Relaxed structures from a DFT study of the reaction Si3H8(g) → Si2H5* + SiH3* (dissociative adsorption; the two halves go to facing atoms of two dimer rows) at whichever two nearby dimer atoms give the lowest path (bare Ge and bare Ge) on clean Ge(001)-2×1

They can include metastable forms and reference structures, such as a clean host or a free molecule. Learned potentials proposed many of the starting structures, and made any amorphous part.

A slab (Ge112H40Si3), relaxed in r2SCAN+rVV10 with the first 64 atoms held:
155
Lattice="16.001 0 0 0 16.001 0 0 0 27.5" pbc="T T F"
H 2 0.829 6
H 6 0.829 6
H 10.001 0.829 6
H 14.001 0.829 6
H 2 3.171 6
H 6 3.171 6
H 10.001 3.171 6
H 14.001 3.171 6
H 2 4.829 6
H 6 4.829 6
H 10.001 4.829 6
H 14.001 4.829 6
H 2 7.171 6
H 6 7.171 6
H 10.001 7.171 6
H 14.001 7.171 6
H 2 8.83 6
H 6 8.83 6
H 10.001 8.83 6
H 14.001 8.83 6
H 2 11.172 6
H 6 11.172 6
H 10.001 11.172 6
H 14.001 11.172 6
H 2 12.83 6
H 6 12.83 6
H 10.001 12.83 6
H 14.001 12.83 6
H 2 15.172 6
H 6 15.172 6
H 10.001 15.172 6
H 14.001 15.172 6
Ge 2 2 7
Ge 6 2 7
Ge 10.001 2 7
Ge 14.001 2 7
Ge 2 6 7
Ge 6 6 7
Ge 10.001 6 7
Ge 14.001 6 7
Ge 2 10.001 7
Ge 6 10.001 7
Ge 10.001 10.001 7
Ge 14.001 10.001 7
Ge 2 14.001 7
Ge 6 14.001 7
Ge 10.001 14.001 7
Ge 14.001 14.001 7
Ge 0 2 8.414
Ge 4 2 8.414
Ge 8.001 2 8.414
Ge 12.001 2 8.414
Ge 0 6 8.414
Ge 4 6 8.414
Ge 8.001 6 8.414
Ge 12.001 6 8.414
Ge 0 10.001 8.414
Ge 4 10.001 8.414
Ge 8.001 10.001 8.414
Ge 12.001 10.001 8.414
Ge 0 14.001 8.414
Ge 4 14.001 8.414
Ge 8.001 14.001 8.414
Ge 12.001 14.001 8.414
Ge 4.065 0 9.825
Ge 7.989 0 9.825
Ge 12.064 0 9.825
Ge 15.99 0 9.826
Ge 4.014 4 9.825
Ge 7.942 4 9.825
Ge 12.015 3.998 9.824
Ge 15.936 4 9.824
Ge 4.062 8 9.823
Ge 7.988 8.001 9.823
Ge 12.061 8 9.823
Ge 15.981 8.001 9.819
Ge 4.014 12.001 9.825
Ge 7.942 12.001 9.825
Ge 12.016 12.002 9.824
Ge 15.936 12.002 9.824
Ge 2.035 0 11.148
Ge 10.033 -0.001 11.149
Ge 1.966 3.997 11.142
Ge 9.975 3.997 11.147
Ge 2.023 8.001 11.132
Ge 10.031 7.999 11.145
Ge 1.966 12.003 11.143
Ge 9.975 12 11.147
Ge 6.034 0 11.332
Ge 14.032 0 11.33
Ge 5.973 4 11.328
Ge 13.97 4.003 11.332
Ge 6.03 8.001 11.326
Ge 14.028 8.001 11.328
Ge 5.973 12.002 11.328
Ge 13.97 12 11.332
Ge 2.002 2.002 12.539
Ge 10 1.998 12.541
Ge 1.991 6.004 12.519
Ge 9.995 5.996 12.529
Ge 1.991 9.997 12.522
Ge 9.994 10.002 12.531
Ge 2.002 13.999 12.537
Ge 10.001 13.999 12.537
Ge 6.003 2.002 12.792
Ge 14 2 12.791
Ge 6.002 6 12.786
Ge 13.991 6.005 12.793
Ge 6.002 10.002 12.785
Ge 13.99 9.997 12.792
Ge 6.004 14 12.793
Ge 14 14.002 12.793
Ge 3.918 1.875 14.134
Ge 11.915 1.873 14.133
Ge 0.087 2.129 14.131
Ge 8.086 2.132 14.137
Ge 0.086 5.872 14.122
Ge 8.098 5.873 14.105
Ge 3.904 6.127 14.1
Ge 11.902 6.146 14.131
Ge 3.905 9.878 14.102
Ge 11.902 9.859 14.132
Ge 0.084 10.13 14.124
Ge 8.096 10.128 14.106
Ge 0.089 13.871 14.13
Ge 8.09 13.871 14.134
Ge 3.917 14.13 14.133
Ge 11.914 14.132 14.132
Ge 0.988 0 14.919
Ge 8.988 0.002 14.922
Ge 3.016 4.004 14.915
Ge 11.017 4.008 14.902
Ge 0.984 8.001 14.916
Ge 3.015 12.001 14.915
Ge 11.017 11.997 14.903
Ge 8.928 8.001 15.011
Ge 3.38 0.002 15.743
Ge 11.379 0.002 15.745
Ge 0.626 4.004 15.739
Ge 8.634 4.017 15.728
Ge 3.389 8.002 15.704
Ge 0.626 11.998 15.739
Ge 8.633 11.986 15.727
Ge 11.383 8.003 15.777
H 5.663 5.551 16.53
H 5.67 10.448 16.531
H 8.062 7.997 16.744
Si 5.9 5.997 17.926
Si 5.906 10.002 17.928
Si 7.127 7.998 17.969
H 4.596 6.228 18.598
H 4.601 9.774 18.601
H 6.656 4.95 18.657
H 6.665 11.047 18.658
H 8.081 7.996 19.111

A slab (Ge112H40Si3), relaxed in r2SCAN+rVV10 with the first 64 atoms held:
155
Lattice="16.001 0 0 0 16.001 0 0 0 27.5" pbc="T T F"
H 2 0.829 6
H 6 0.829 6
H 10.001 0.829 6
H 14.001 0.829 6
H 2 3.171 6
H 6 3.171 6
H 10.001 3.171 6
H 14.001 3.171 6
H 2 4.829 6
H 6 4.829 6
H 10.001 4.829 6
H 14.001 4.829 6
H 2 7.171 6
H 6 7.171 6
H 10.001 7.171 6
H 14.001 7.171 6
H 2 8.83 6
H 6 8.83 6
H 10.001 8.83 6
H 14.001 8.83 6
H 2 11.172 6
H 6 11.172 6
H 10.001 11.172 6
H 14.001 11.172 6
H 2 12.83 6
H 6 12.83 6
H 10.001 12.83 6
H 14.001 12.83 6
H 2 15.172 6
H 6 15.172 6
H 10.001 15.172 6
H 14.001 15.172 6
Ge 2 2 7
Ge 6 2 7
Ge 10.001 2 7
Ge 14.001 2 7
Ge 2 6 7
Ge 6 6 7
Ge 10.001 6 7
Ge 14.001 6 7
Ge 2 10.001 7
Ge 6 10.001 7
Ge 10.001 10.001 7
Ge 14.001 10.001 7
Ge 2 14.001 7
Ge 6 14.001 7
Ge 10.001 14.001 7
Ge 14.001 14.001 7
Ge 0 2 8.414
Ge 4 2 8.414
Ge 8.001 2 8.414
Ge 12.001 2 8.414
Ge 0 6 8.414
Ge 4 6 8.414
Ge 8.001 6 8.414
Ge 12.001 6 8.414
Ge 0 10.001 8.414
Ge 4 10.001 8.414
Ge 8.001 10.001 8.414
Ge 12.001 10.001 8.414
Ge 0 14.001 8.414
Ge 4 14.001 8.414
Ge 8.001 14.001 8.414
Ge 12.001 14.001 8.414
Ge 4.056 0 9.826
Ge 7.985 0 9.826
Ge 12.065 0 9.825
Ge 4.014 4 9.823
Ge 7.94 4.001 9.825
Ge 12.021 3.999 9.822
Ge 15.942 4 9.82
Ge 4.058 8 9.827
Ge 7.986 8 9.827
Ge 12.064 8 9.825
Ge 15.986 8.005 9.819
Ge 4.012 12 9.825
Ge 7.935 12.001 9.826
Ge 12.012 12.001 9.826
Ge 15.939 12.002 9.823
Ge 15.985 15.998 9.82
Ge 2.02 -0.001 11.145
Ge 1.969 4.001 11.14
Ge 9.977 3.994 11.139
Ge 2.021 8.007 11.144
Ge 10.033 7.994 11.147
Ge 1.968 12.001 11.148
Ge 9.966 11.995 11.148
Ge 10.033 15.998 11.146
Ge 6.026 0 11.33
Ge 14.035 0.002 11.33
Ge 5.973 4.001 11.33
Ge 13.977 4.001 11.327
Ge 6.028 7.998 11.332
Ge 14.035 8.003 11.327
Ge 5.968 11.999 11.333
Ge 13.972 12.006 11.327
Ge 1.999 1.996 12.521
Ge 10.012 2 12.534
Ge 2 6.007 12.515
Ge 10.017 5.987 12.531
Ge 1.998 10.004 12.541
Ge 9.997 9.991 12.54
Ge 2.001 14 12.535
Ge 10.002 13.998 12.537
Ge 5.993 2 12.789
Ge 14.024 2.003 12.791
Ge 5.997 6 12.795
Ge 14.022 6.002 12.785
Ge 5.996 9.997 12.794
Ge 14.002 10.007 12.784
Ge 5.996 14.001 12.793
Ge 14.008 14.004 12.793
Ge 3.882 1.878 14.09
Ge 11.933 1.872 14.122
Ge 0.107 2.147 14.138
Ge 8.092 2.111 14.114
Ge 0.104 5.86 14.127
Ge 8.104 5.879 14.112
Ge 3.881 6.129 14.086
Ge 11.937 6.15 14.123
Ge 3.912 9.871 14.138
Ge 11.918 9.881 14.122
Ge 0.08 10.14 14.131
Ge 8.083 10.121 14.137
Ge 0.094 13.878 14.134
Ge 8.086 13.866 14.13
Ge 3.911 14.134 14.133
Ge 11.919 14.135 14.129
Ge 1.001 0.009 14.907
Ge 11.074 4.013 14.912
Ge 0.977 8.005 14.889
Ge 8.997 8.001 14.93
Ge 3.012 12.003 14.923
Ge 11.016 12.007 14.913
Ge 8.991 15.991 14.916
Ge 3.063 4.005 15.044
H 5.952 3.83 15.454
Ge 3.386 0.021 15.728
Ge 11.384 0.007 15.741
Ge 8.676 3.991 15.689
Ge 3.352 7.982 15.719
Ge 11.398 8.016 15.744
Ge 0.621 12.006 15.745
Ge 8.626 11.998 15.74
Ge 0.595 4.01 15.799
H 6.242 7.143 16.633
H 3.962 4.107 16.738
Si 5.533 4.09 16.846
H 5.79 2.907 17.704
Si 6.213 6.145 17.737
H 9.388 6.291 17.76
H 5.188 6.564 18.73
Si 8.321 6.012 18.756
H 8.533 4.678 19.368
H 8.393 7.049 19.82

A slab (Ge112H40Si3), relaxed in r2SCAN+rVV10 with the first 64 atoms held:
155
Lattice="16.001 0 0 0 16.001 0 0 0 27.5" pbc="T T F"
H 2 0.829 6
H 6 0.829 6
H 10.001 0.829 6
H 14.001 0.829 6
H 2 3.171 6
H 6 3.171 6
H 10.001 3.171 6
H 14.001 3.171 6
H 2 4.829 6
H 6 4.829 6
H 10.001 4.829 6
H 14.001 4.829 6
H 2 7.171 6
H 6 7.171 6
H 10.001 7.171 6
H 14.001 7.171 6
H 2 8.83 6
H 6 8.83 6
H 10.001 8.83 6
H 14.001 8.83 6
H 2 11.172 6
H 6 11.172 6
H 10.001 11.172 6
H 14.001 11.172 6
H 2 12.83 6
H 6 12.83 6
H 10.001 12.83 6
H 14.001 12.83 6
H 2 15.172 6
H 6 15.172 6
H 10.001 15.172 6
H 14.001 15.172 6
Ge 2 2 7
Ge 6 2 7
Ge 10.001 2 7
Ge 14.001 2 7
Ge 2 6 7
Ge 6 6 7
Ge 10.001 6 7
Ge 14.001 6 7
Ge 2 10.001 7
Ge 6 10.001 7
Ge 10.001 10.001 7
Ge 14.001 10.001 7
Ge 2 14.001 7
Ge 6 14.001 7
Ge 10.001 14.001 7
Ge 14.001 14.001 7
Ge 0 2 8.414
Ge 4 2 8.414
Ge 8.001 2 8.414
Ge 12.001 2 8.414
Ge 0 6 8.414
Ge 4 6 8.414
Ge 8.001 6 8.414
Ge 12.001 6 8.414
Ge 0 10.001 8.414
Ge 4 10.001 8.414
Ge 8.001 10.001 8.414
Ge 12.001 10.001 8.414
Ge 0 14.001 8.414
Ge 4 14.001 8.414
Ge 8.001 14.001 8.414
Ge 12.001 14.001 8.414
Ge 4.062 -0.001 9.826
Ge 7.988 0 9.826
Ge 12.068 0 9.824
Ge 15.992 0 9.827
Ge 4.012 4 9.825
Ge 7.935 4.001 9.824
Ge 12.012 4 9.825
Ge 15.938 4.001 9.824
Ge 4.06 8 9.824
Ge 7.988 8 9.823
Ge 12.066 8 9.823
Ge 15.983 7.997 9.82
Ge 4.013 12.001 9.823
Ge 7.938 12.002 9.822
Ge 12.018 12.002 9.821
Ge 15.938 12.003 9.821
Ge 10.036 0.003 11.144
Ge 1.968 3.998 11.147
Ge 9.966 4.003 11.146
Ge 2.022 7.994 11.139
Ge 10.035 8.003 11.142
Ge 1.966 12.002 11.141
Ge 9.973 12.007 11.137
Ge 2.033 15.994 11.155
Ge 6.03 0 11.331
Ge 5.968 4 11.331
Ge 13.97 3.998 11.329
Ge 6.03 8 11.325
Ge 14.031 8.001 11.331
Ge 5.972 12.003 11.325
Ge 13.972 12.003 11.327
Ge 14.035 15.998 11.332
Ge 2.002 2 12.539
Ge 10.002 2.003 12.535
Ge 2.001 5.999 12.538
Ge 10.001 6.006 12.536
Ge 1.993 9.993 12.511
Ge 10.01 10.008 12.522
Ge 2.013 13.993 12.544
Ge 10.006 14.003 12.532
Ge 6 2 12.792
Ge 14.005 1.999 12.791
Ge 6.004 6.002 12.792
Ge 13.999 5.998 12.79
Ge 6.006 10.001 12.779
Ge 14.007 10.005 12.788
Ge 6.002 14.001 12.793
Ge 14.015 13.998 12.795
Ge 3.915 1.873 14.134
Ge 11.918 1.872 14.128
Ge 0.09 2.122 14.133
Ge 8.087 2.127 14.129
Ge 0.083 5.861 14.128
Ge 8.086 5.87 14.134
Ge 3.919 6.128 14.131
Ge 11.914 6.131 14.13
Ge 3.892 9.883 14.064
Ge 11.917 9.876 14.122
Ge 0.093 10.15 14.122
Ge 8.099 10.13 14.105
Ge 0.101 13.856 14.138
Ge 8.091 13.871 14.124
Ge 3.913 14.134 14.126
Ge 11.921 14.132 14.125
Ge 3.018 4.003 14.931
Ge 11.016 4.001 14.915
Ge 0.96 8.005 14.889
Ge 8.988 8.002 14.911
Ge 11.018 12.004 14.915
Ge 0.996 15.992 14.91
Ge 8.99 15.999 14.913
Ge 3.076 11.995 15.018
Ge 11.38 0 15.74
Ge 0.619 3.996 15.744
Ge 8.625 3.997 15.742
Ge 3.347 8.029 15.673
Ge 11.378 8.006 15.739
Ge 8.619 11.993 15.729
Ge 3.381 15.998 15.741
Ge 0.621 11.994 15.779
H 6.23 9.412 16.239
H 4.069 11.914 16.688
H 5.556 6.321 17.499
Si 5.89 9.491 17.686
Si 4.134 11.022 17.946
H 2.793 10.408 18.076
H 7.078 10.058 18.386
Si 5.355 7.366 18.537
H 3.961 7.324 19.039
H 4.341 12.015 19.031
H 6.272 7.075 19.674

A slab (Ge112H42Si3), relaxed in r2SCAN+rVV10 with the first 64 atoms held:
157
Lattice="16.001 0 0 0 16.001 0 0 0 27.5" pbc="T T F"
H 2 0.829 6
H 6 0.829 6
H 10.001 0.829 6
H 14.001 0.829 6
H 2 3.171 6
H 6 3.171 6
H 10.001 3.171 6
H 14.001 3.171 6
H 2 4.829 6
H 6 4.829 6
H 10.001 4.829 6
H 14.001 4.829 6
H 2 7.171 6
H 6 7.171 6
H 10.001 7.171 6
H 14.001 7.171 6
H 2 8.83 6
H 6 8.83 6
H 10.001 8.83 6
H 14.001 8.83 6
H 2 11.172 6
H 6 11.172 6
H 10.001 11.172 6
H 14.001 11.172 6
H 2 12.83 6
H 6 12.83 6
H 10.001 12.83 6
H 14.001 12.83 6
H 2 15.172 6
H 6 15.172 6
H 10.001 15.172 6
H 14.001 15.172 6
Ge 2 2 7
Ge 6 2 7
Ge 10.001 2 7
Ge 14.001 2 7
Ge 2 6 7
Ge 6 6 7
Ge 10.001 6 7
Ge 14.001 6 7
Ge 2 10.001 7
Ge 6 10.001 7
Ge 10.001 10.001 7
Ge 14.001 10.001 7
Ge 2 14.001 7
Ge 6 14.001 7
Ge 10.001 14.001 7
Ge 14.001 14.001 7
Ge 0 2 8.414
Ge 4 2 8.414
Ge 8.001 2 8.414
Ge 12.001 2 8.414
Ge 0 6 8.414
Ge 4 6 8.414
Ge 8.001 6 8.414
Ge 12.001 6 8.414
Ge 0 10.001 8.414
Ge 4 10.001 8.414
Ge 8.001 10.001 8.414
Ge 12.001 10.001 8.414
Ge 0 14.001 8.414
Ge 4 14.001 8.414
Ge 8.001 14.001 8.414
Ge 12.001 14.001 8.414
Ge 4.061 0 9.826
Ge 7.986 0.001 9.829
Ge 12.063 0.001 9.824
Ge 15.99 0.001 9.829
Ge 4.02 3.998 9.823
Ge 7.943 3.998 9.824
Ge 12.014 3.997 9.821
Ge 15.944 3.996 9.819
Ge 4.05 8.001 9.825
Ge 7.979 8.001 9.823
Ge 12.051 8 9.821
Ge 15.984 8.002 9.822
Ge 4.021 12.002 9.823
Ge 7.943 12.002 9.825
Ge 12.017 12.004 9.819
Ge 15.95 12.003 9.822
Ge 1.975 3.995 11.135
Ge 9.974 4.003 11.146
Ge 10.02 7.999 11.142
Ge 1.982 11.997 11.145
Ge 9.977 11.999 11.142
Ge 2.034 -0.001 11.156
Ge 10.034 0.003 11.15
Ge 2.022 8.003 11.15
Ge 6.025 0.001 11.336
Ge 14.028 0.002 11.332
Ge 5.976 4.004 11.331
Ge 13.973 3.996 11.317
Ge 6.017 8.002 11.329
Ge 14.018 8.001 11.319
Ge 5.975 11.997 11.334
Ge 13.976 12.007 11.316
Ge 1.99 2.005 12.542
Ge 9.991 2.004 12.541
Ge 1.947 5.986 12.503
Ge 9.954 5.997 12.517
Ge 1.966 10.01 12.526
Ge 9.961 10.004 12.512
Ge 1.992 13.994 12.539
Ge 9.995 13.999 12.532
Ge 5.991 2.005 12.796
Ge 13.994 2.004 12.791
Ge 6.026 6.004 12.795
Ge 14.022 5.992 12.77
Ge 6.027 9.997 12.802
Ge 14.029 10.01 12.768
Ge 5.991 13.998 12.797
Ge 13.998 14.001 12.789
Ge 11.912 9.979 14.048
Ge 3.905 1.863 14.142
Ge 11.908 1.863 14.136
Ge 0.074 2.133 14.137
Ge 8.076 2.136 14.137
Ge 0.102 5.897 14.11
Ge 8.119 5.926 14.141
Ge 3.885 6.027 14.05
Ge 11.905 6.026 14.052
Ge 3.904 9.967 14.094
Ge 0.105 10.101 14.114
Ge 8.126 10.086 14.132
Ge 0.078 13.87 14.134
Ge 8.082 13.879 14.126
Ge 3.903 14.136 14.141
Ge 11.911 14.148 14.129
Ge 0.974 0.002 14.917
Ge 8.98 0.007 14.921
Ge 2.948 3.958 14.942
Ge 10.953 3.96 14.935
Ge 10.963 12.049 14.919
Ge 2.948 12.042 14.955
Ge 0.642 7.998 15.256
Ge 3.136 7.986 15.336
Ge 8.681 8.011 15.348
Ge 11.179 8.005 15.306
Ge 11.373 0.002 15.748
Ge 0.561 4.021 15.741
Ge 8.574 4.023 15.741
Ge 0.558 11.981 15.743
Ge 8.589 11.992 15.719
Ge 3.363 0 15.75
H 0.191 7.993 16.731
H 11.774 8.007 16.725
H 5.91 10.203 17.329
Si 3.708 7.718 17.617
Si 8.167 7.973 17.687
H 5.152 7.427 17.799
H 7.49 6.683 17.99
H 2.93 6.549 18.106
H 9.446 7.989 18.449
H 3.337 8.923 18.399
Si 6.844 9.77 18.406
H 7.699 10.918 18.79
H 6.034 9.366 19.586

A slab (Ge112H40Si3), relaxed in r2SCAN+rVV10 with the first 64 atoms held:
155
Lattice="16.001 0 0 0 16.001 0 0 0 27.5" pbc="T T F"
H 2 0.829 6
H 6 0.829 6
H 10.001 0.829 6
H 14.001 0.829 6
H 2 3.171 6
H 6 3.171 6
H 10.001 3.171 6
H 14.001 3.171 6
H 2 4.829 6
H 6 4.829 6
H 10.001 4.829 6
H 14.001 4.829 6
H 2 7.171 6
H 6 7.171 6
H 10.001 7.171 6
H 14.001 7.171 6
H 2 8.83 6
H 6 8.83 6
H 10.001 8.83 6
H 14.001 8.83 6
H 2 11.172 6
H 6 11.172 6
H 10.001 11.172 6
H 14.001 11.172 6
H 2 12.83 6
H 6 12.83 6
H 10.001 12.83 6
H 14.001 12.83 6
H 2 15.172 6
H 6 15.172 6
H 10.001 15.172 6
H 14.001 15.172 6
Ge 2 2 7
Ge 6 2 7
Ge 10.001 2 7
Ge 14.001 2 7
Ge 2 6 7
Ge 6 6 7
Ge 10.001 6 7
Ge 14.001 6 7
Ge 2 10.001 7
Ge 6 10.001 7
Ge 10.001 10.001 7
Ge 14.001 10.001 7
Ge 2 14.001 7
Ge 6 14.001 7
Ge 10.001 14.001 7
Ge 14.001 14.001 7
Ge 0 2 8.414
Ge 4 2 8.414
Ge 8.001 2 8.414
Ge 12.001 2 8.414
Ge 0 6 8.414
Ge 4 6 8.414
Ge 8.001 6 8.414
Ge 12.001 6 8.414
Ge 0 10.001 8.414
Ge 4 10.001 8.414
Ge 8.001 10.001 8.414
Ge 12.001 10.001 8.414
Ge 0 14.001 8.414
Ge 4 14.001 8.414
Ge 8.001 14.001 8.414
Ge 12.001 14.001 8.414
Ge 4.063 0 9.824
Ge 7.986 0 9.828
Ge 12.062 0 9.823
Ge 15.989 0.001 9.827
Ge 4.018 3.998 9.822
Ge 7.944 3.999 9.824
Ge 12.011 3.998 9.822
Ge 15.946 3.997 9.82
Ge 4.05 8 9.827
Ge 7.978 8.001 9.825
Ge 12.05 8 9.823
Ge 15.984 8.002 9.823
Ge 4.02 12.002 9.822
Ge 7.945 12.002 9.825
Ge 12.015 12.003 9.82
Ge 15.952 12.003 9.823
Ge 10.033 0.002 11.147
Ge 1.975 3.995 11.142
Ge 10.02 8 11.148
Ge 9.979 11.999 11.149
Ge 2.034 -0.001 11.15
Ge 9.974 4.004 11.153
Ge 2.02 8.002 11.154
Ge 1.982 11.997 11.15
Ge 6.026 0.001 11.335
Ge 14.028 0.002 11.329
Ge 5.976 4.001 11.327
Ge 13.973 3.991 11.314
Ge 6.016 8.001 11.332
Ge 14.019 8.001 11.319
Ge 5.975 12 11.33
Ge 13.976 12.013 11.313
Ge 1.993 2 12.538
Ge 9.993 2 12.54
Ge 1.957 5.991 12.516
Ge 9.941 6.005 12.533
Ge 1.976 10.002 12.537
Ge 9.949 9.998 12.526
Ge 1.996 13.999 12.535
Ge 9.997 14.002 12.534
Ge 5.993 2.004 12.795
Ge 13.993 2.001 12.789
Ge 6.024 5.997 12.793
Ge 14.023 5.99 12.765
Ge 6.024 10.004 12.796
Ge 14.028 10.013 12.762
Ge 5.994 13.999 12.795
Ge 13.997 14.004 12.788
Ge 3.907 1.86 14.138
Ge 11.909 1.861 14.135
Ge 0.075 2.127 14.129
Ge 8.077 2.137 14.137
Ge 0.092 5.891 14.113
Ge 3.897 6.024 14.063
Ge 11.917 6.028 14.061
Ge 3.914 9.972 14.103
Ge 11.923 9.978 14.056
Ge 0.096 10.11 14.115
Ge 8.109 10.094 14.14
Ge 0.081 13.877 14.126
Ge 8.083 13.88 14.127
Ge 3.906 14.141 14.137
Ge 11.913 14.152 14.13
Ge 8.102 5.918 14.153
Ge 0.979 0.003 14.917
Ge 8.982 0.008 14.922
Ge 2.95 3.955 14.935
Ge 10.959 3.961 14.927
Ge 2.952 12.047 14.946
Ge 10.971 12.05 14.915
Ge 0.632 8 15.259
Ge 3.132 7.989 15.337
Ge 8.649 8.014 15.347
Ge 11.173 8.006 15.317
Ge 0.564 4.011 15.733
Ge 8.581 4.016 15.746
Ge 0.564 11.994 15.733
Ge 8.595 11.998 15.724
Ge 3.369 0 15.752
Ge 11.375 0.004 15.751
H 5.901 10.21 17.357
Si 3.747 7.713 17.609
Si 8.192 8.01 17.701
H 5.2 7.448 17.757
H 3.003 6.521 18.096
H 7.556 6.711 18.051
H 9.495 8.071 18.421
H 3.369 8.897 18.418
Si 6.856 9.797 18.424
H 7.702 10.96 18.786
H 6.07 9.39 19.618

A slab (Ge112H40Si3), relaxed in r2SCAN+rVV10 with the first 64 atoms held:
155
Lattice="16.001 0 0 0 16.001 0 0 0 27.5" pbc="T T F"
H 2 0.829 6
H 6 0.829 6
H 10.001 0.829 6
H 14.001 0.829 6
H 2 3.171 6
H 6 3.171 6
H 10.001 3.171 6
H 14.001 3.171 6
H 2 4.829 6
H 6 4.829 6
H 10.001 4.829 6
H 14.001 4.829 6
H 2 7.171 6
H 6 7.171 6
H 10.001 7.171 6
H 14.001 7.171 6
H 2 8.83 6
H 6 8.83 6
H 10.001 8.83 6
H 14.001 8.83 6
H 2 11.172 6
H 6 11.172 6
H 10.001 11.172 6
H 14.001 11.172 6
H 2 12.83 6
H 6 12.83 6
H 10.001 12.83 6
H 14.001 12.83 6
H 2 15.172 6
H 6 15.172 6
H 10.001 15.172 6
H 14.001 15.172 6
Ge 2 2 7
Ge 6 2 7
Ge 10.001 2 7
Ge 14.001 2 7
Ge 2 6 7
Ge 6 6 7
Ge 10.001 6 7
Ge 14.001 6 7
Ge 2 10.001 7
Ge 6 10.001 7
Ge 10.001 10.001 7
Ge 14.001 10.001 7
Ge 2 14.001 7
Ge 6 14.001 7
Ge 10.001 14.001 7
Ge 14.001 14.001 7
Ge 0 2 8.414
Ge 4 2 8.414
Ge 8.001 2 8.414
Ge 12.001 2 8.414
Ge 0 6 8.414
Ge 4 6 8.414
Ge 8.001 6 8.414
Ge 12.001 6 8.414
Ge 0 10.001 8.414
Ge 4 10.001 8.414
Ge 8.001 10.001 8.414
Ge 12.001 10.001 8.414
Ge 0 14.001 8.414
Ge 4 14.001 8.414
Ge 8.001 14.001 8.414
Ge 12.001 14.001 8.414
Ge 4.051 0.003 9.819
Ge 7.979 0.001 9.82
Ge 15.977 0.001 9.825
Ge 4.02 4.003 9.833
Ge 7.945 4.001 9.832
Ge 12.006 3.998 9.831
Ge 15.935 4.002 9.825
Ge 4.056 7.996 9.818
Ge 7.987 7.997 9.821
Ge 12.062 7.997 9.821
Ge 15.984 8 9.826
Ge 4.014 12.002 9.822
Ge 7.961 12.001 9.822
Ge 12.037 12.006 9.811
Ge 15.941 12.002 9.824
Ge 12.051 15.998 9.829
Ge 2.023 0.003 11.143
Ge 1.967 4.004 11.146
Ge 2.031 7.998 11.144
Ge 10.028 7.969 11.137
Ge 1.971 11.999 11.147
Ge 10.005 11.989 11.13
Ge 9.968 4.007 11.173
Ge 10.01 15.993 11.152
Ge 6.019 0.021 11.317
Ge 14.021 0.001 11.335
Ge 5.982 4.019 11.346
Ge 13.967 4.007 11.331
Ge 6.021 7.98 11.315
Ge 14.028 8 11.329
Ge 5.985 12 11.31
Ge 13.978 11.999 11.334
Ge 1.997 2.002 12.534
Ge 10.007 1.986 12.55
Ge 1.998 6.002 12.541
Ge 2.003 9.998 12.537
Ge 10.084 9.983 12.475
Ge 1.995 14.003 12.53
Ge 10.047 13.981 12.522
Ge 9.975 5.999 12.567
Ge 5.976 9.994 12.747
Ge 5.996 2.01 12.798
Ge 13.998 2.006 12.788
Ge 6.027 6.014 12.83
Ge 13.977 6.004 12.795
Ge 13.988 9.996 12.791
Ge 5.956 14.01 12.755
Ge 13.992 14.005 12.796
Ge 8.126 9.886 13.949
Ge 3.907 1.883 14.131
Ge 11.919 1.901 14.143
Ge 0.082 2.133 14.128
Ge 8.078 2.189 14.148
Ge 0.073 5.873 14.124
Ge 3.917 6.142 14.135
Ge 11.902 6.182 14.147
Ge 3.918 9.868 14.136
Ge 11.899 9.854 14.117
Ge 0.079 10.127 14.118
Ge 0.083 13.873 14.124
Ge 3.899 14.14 14.135
Ge 8.057 14.064 14.07
Ge 11.898 14.111 14.129
Ge 8.127 5.963 14.17
Ge 0.98 0.004 14.915
Ge 3.008 4.016 14.918
Ge 11.009 4.045 14.904
Ge 0.975 8 14.917
Ge 3.011 12 14.911
Ge 9.073 0.114 14.951
Ge 8.919 11.957 14.961
Ge 11.409 11.98 15.276
Ge 8.868 8.013 15.358
Ge 3.372 0.013 15.747
Ge 11.452 0.002 15.746
Ge 0.616 4.006 15.739
Ge 8.632 4.055 15.735
Ge 0.618 11.997 15.732
Ge 3.368 8.003 15.751
Ge 11.416 8.038 15.798
H 6.063 11.188 16.657
H 8.401 11.631 16.83
Si 7.725 8.514 17.399
H 6.383 7.873 17.506
Si 7.248 10.813 17.475
Si 11.643 11.919 17.644
H 13.066 11.767 18.038
H 10.864 10.765 18.167
H 11.095 13.167 18.236
H 8.509 8.181 18.618
H 7.135 11.432 18.822
